Relaxed structures: Fm-3m LaBi(100) on P42/mnm MoO2(001)

1 cell of LaBi(100) on 1 of MoO2(001), with [01-1] along [100]; the film is strained by +4.8% and +4.8% in the plane and −1.4% along its normal. The learned potential PET-MAD placed the film on the substrate, for up to three pairs of terminations. DFT then relaxed up to 6 Å on each side of the interface, with the rest of the substrate held and the rest of the film rigid, and the same atoms of each slab alone.

The interface (4 Bi, 4 La, 9 Mo and 18 O atoms), relaxed in r2SCAN+rVV10:
35
Lattice="4.912 0 0 0 4.912 0 0 0 38.4" pbc="T T F"
O 1.306 1.305 7.649
O 3.607 3.607 7.641
Mo 4.91 4.91 7.894
O 3.824 1.087 9.049
Mo 2.455 2.452 9.002
O 1.086 3.823 9.044
O 1.378 1.375 10.332
O 3.535 3.534 10.33
Mo 0 4.91 10.338
Mo 2.457 2.454 11.565
O 3.851 1.058 11.745
O 1.057 3.852 11.743
Mo 0 0 13.152
O 1.382 1.382 13.152
O 3.53 3.53 13.152
O 3.832 1.081 14.48
O 1.081 3.831 14.48
Mo 2.456 2.456 14.556
Mo 0 0 15.744
O 1.362 1.362 15.841
O 3.551 3.549 15.842
Mo 2.456 2.455 17.098
O 3.853 1.061 17.241
O 1.06 3.852 17.24
Mo 0 0 18.434
O 1.433 1.433 18.555
O 3.481 3.479 18.555
La 2.458 2.455 20.46
Bi 0.002 0 21.174
Bi 2.464 2.452 24.211
La 0.01 4.908 24.331
Bi 0.002 4.904 27.521
La 2.471 2.454 27.605
La 0.009 0.004 30.687
Bi 2.462 2.448 30.847

The strained slab of Fm-3m LaBi(100) alone (4 Bi and 4 La atoms), relaxed in r2SCAN+rVV10:
8
Lattice="4.912 0 0 0 4.912 0 0 0 23.04" pbc="T T F"
Bi 0.011 4.905 6.568
La 2.469 2.453 6.731
Bi 2.471 2.449 9.924
La 0.017 4.906 9.872
Bi 0.014 4.892 13.136
La 2.484 2.442 13.219
La 0.022 4.904 16.302
Bi 2.475 2.437 16.462
